Relaxed structures from a DFT study of these cases:
- the reaction NH2* + benzotriazole → C6H4N3* + NH3 on amorphous Si3N4 with 4.3 NH2 and 4.3 NH per nm²
- the reaction benzotriazole → C6H4N3* + H* (by N-H scission, opening one of the surface's Si-N bonds) on amorphous Si3N4 with 4.3 NH2 and 4.3 NH per nm²
- benzotriazole adsorbed on amorphous Si3N4 with 4.3 NH2 and 4.3 NH per nm²

They can include metastable forms and reference structures, such as a clean host or a free molecule. Learned potentials proposed many of the starting structures, and made any amorphous part.

A slab (C6H33N49Si31), relaxed in r2SCAN+rVV10 with the first 39 atoms held:
119
Lattice="10.7284 0 0 0.5929 10.8538 0 0 0 30" pbc="T T F"
H 2.188 4.547 6
H 5.754 2.33 6.18
H 10.494 4.26 6.169
H 3.997 7.335 6.398
H 6.981 8.052 6.418
H 3.483 2.948 6.589
H 6.258 10.457 6.727
H 5.228 4.858 6.786
Si 1.007 4.578 6.898
H 1.956 8.568 7.009
H 10.335 1.802 7.178
N 3.734 6.919 7.282
Si 5.192 1.868 7.478
N 3.711 2.662 7.536
N 8.811 6.255 7.483
H 2.967 10.382 7.474
N 5.474 0.144 7.553
H 8.732 0.884 7.606
H 11.187 8.916 7.608
N 0.959 6.191 7.706
Si 7.428 7.49 7.714
N 8.138 0.096 7.828
Si 4.791 5.75 7.882
Si 2.231 7.385 7.867
N 10.335 8.554 8.019
N 1.193 3.546 8.276
Si 10.277 6.88 8.401
N 3.258 10.443 8.433
Si 10.619 2.415 8.501
N 6.178 6.616 8.522
Si 6.696 0.455 8.708
N 6.376 2.136 8.84
Si 2.89 3.427 8.774
Si 9.291 9.658 8.783
Si 8.696 4.95 8.914
N 7.897 8.588 8.904
N 9.094 3.269 8.985
N 3.942 4.813 9.137
N 2.371 7.853 9.543
Si 2.255 0.797 9.61
N 0.535 1.135 9.558
Si 3.485 9.26 9.631
Si 7.5 3.028 9.836
N 9.801 5.964 9.784
N 7.274 4.738 9.888
N 3.072 2.26 9.998
N 4.982 8.641 10.023
Si 6.646 8.911 10.045
Si 6.429 6.2 10.218
N 7.1 10.53 10.348
N 9.642 10.52 10.32
Si 3.922 5.096 10.823
N 3.408 10.563 10.808
Si 10.526 0.262 10.898
Si 1.957 7.063 11.108
N 7.048 7.584 11.093
N 5.013 6.283 11.24
N 2.296 5.34 11.285
Si 10.015 5.748 11.444
N 7.803 2.454 11.452
Si 8.419 10.339 11.519
Si 3.66 2.451 11.618
N 4.638 3.791 11.589
Si 4.712 7.936 11.629
N 0.957 9.67 11.608
N 10.51 4.116 11.812
N 11.099 7.048 11.772
N 4.741 1.268 12.242
N 3.036 7.98 12.151
Si 4.389 10.699 12.235
N 10.505 1.352 12.272
Si 9.442 2.758 12.276
Si 1.431 4.244 12.372
Si 10.617 8.576 12.431
N 8.939 8.863 12.378
Si 6.462 1.78 12.54
H 5.13 3.999 12.456
N 8.694 6.006 12.497
N 2.231 2.709 12.584
Si 7.897 7.504 12.571
N 5.279 9.274 12.597
Si 2.138 9.349 12.828
N 7.395 0.4 12.908
Si 1.295 1.401 13.246
H 8.584 5.326 13.238
N 2.949 10.807 13.319
H 5.441 9.127 13.589
H 7.857 10.696 13.742
N 6.22 2.94 13.774
N 9.059 3.195 13.919
N 0.855 8.818 13.877
N 1.327 4.844 14.01
H 7.034 3.419 14.138
H 0.93 5.775 14.078
N 7.061 7.511 14.06
H 9.844 3.676 14.346
H 8.785 2.424 14.518
H 5.507 2.782 14.469
H 2.22 4.854 14.49
H 6.799 6.65 14.512
H 0.945 8.156 14.634
H 7.068 8.286 14.704
N 1.031 1.748 14.913
H 3.15 0.21 15.091
H 0.821 2.717 15.118
H 0.393 1.136 15.406
N 5.501 10.122 15.52
N 4.011 0.261 15.657
N 6.628 10.466 16.065
C 4.578 1.317 16.29
H 3.115 2.906 16.405
C 5.891 0.883 16.561
C 4.127 2.594 16.629
C 6.805 1.73 17.194
C 5.048 3.419 17.246
H 7.813 1.398 17.409
C 6.365 2.996 17.525
H 4.754 4.424 17.525
H 7.043 3.687 18.013

A slab (H28N46Si31), relaxed in r2SCAN+rVV10 with the first 39 atoms held:
105
Lattice="10.7284 0 0 0.5929 10.8538 0 0 0 30" pbc="T T F"
H 2.188 4.547 6
H 5.754 2.33 6.18
H 10.494 4.26 6.169
H 3.997 7.335 6.398
H 6.981 8.052 6.418
H 3.483 2.948 6.589
H 6.258 10.457 6.727
H 5.228 4.858 6.786
Si 1.007 4.578 6.898
H 1.956 8.568 7.009
H 10.335 1.802 7.178
N 3.734 6.919 7.282
Si 5.192 1.868 7.478
N 3.711 2.662 7.536
N 8.811 6.255 7.483
H 2.967 10.382 7.474
N 5.474 0.144 7.553
H 8.732 0.884 7.606
H 11.187 8.916 7.608
N 0.959 6.191 7.706
Si 7.428 7.49 7.714
N 8.138 0.096 7.828
Si 4.791 5.75 7.882
Si 2.231 7.385 7.867
N 10.335 8.554 8.019
N 1.193 3.546 8.276
Si 10.277 6.88 8.401
N 3.258 10.443 8.433
Si 10.619 2.415 8.501
N 6.178 6.616 8.522
Si 6.696 0.455 8.708
N 6.376 2.136 8.84
Si 2.89 3.427 8.774
Si 9.291 9.658 8.783
Si 8.696 4.95 8.914
N 7.897 8.588 8.904
N 9.094 3.269 8.985
N 3.942 4.813 9.137
N 2.371 7.853 9.543
Si 2.262 0.796 9.616
N 0.54 1.137 9.56
Si 3.485 9.262 9.629
Si 7.499 3.027 9.84
N 9.797 5.968 9.783
N 7.277 4.74 9.897
N 3.079 2.261 9.997
N 4.979 8.625 9.998
Si 6.638 8.918 10.039
Si 6.423 6.198 10.214
N 7.103 10.53 10.344
N 9.649 10.523 10.317
Si 3.923 5.091 10.825
N 3.427 10.559 10.808
Si 10.532 0.269 10.905
Si 1.964 7.062 11.103
N 7.035 7.588 11.097
N 5.012 6.282 11.249
N 2.299 5.338 11.284
Si 10.029 5.745 11.439
N 7.795 2.451 11.458
Si 8.427 10.339 11.509
Si 3.657 2.449 11.622
N 4.644 3.788 11.594
Si 4.7 7.944 11.612
N 0.962 9.673 11.607
N 10.51 4.11 11.788
N 11.108 7.046 11.76
N 3.034 7.985 12.144
N 4.74 1.267 12.246
N 10.506 1.354 12.278
Si 9.449 2.755 12.273
Si 4.375 10.703 12.267
Si 1.428 4.238 12.368
Si 10.635 8.571 12.42
N 8.957 8.86 12.372
Si 6.455 1.771 12.543
H 5.112 4.003 12.47
N 8.736 6.031 12.522
Si 7.914 7.511 12.542
N 2.225 2.709 12.578
N 5.264 9.275 12.583
Si 2.141 9.358 12.834
N 7.39 0.386 12.901
H 8.508 5.299 13.182
Si 1.307 1.399 13.276
N 2.94 10.811 13.317
H 5.75 9.114 13.459
H 7.864 10.668 13.724
N 6.213 2.888 13.82
N 9.064 3.211 13.912
N 0.857 8.802 13.874
N 1.295 4.839 13.999
N 7.025 7.628 14.032
H 0.96 5.794 14.066
H 7.024 3.351 14.209
H 6.387 6.868 14.238
H 9.838 3.74 14.304
H 8.878 2.424 14.524
H 5.484 2.696 14.489
H 2.143 4.754 14.546
H 0.969 8.123 14.612
H 7.614 7.774 14.843
N 1.025 1.746 14.923
H 0.69 2.654 15.201
H 0.679 1.007 15.517
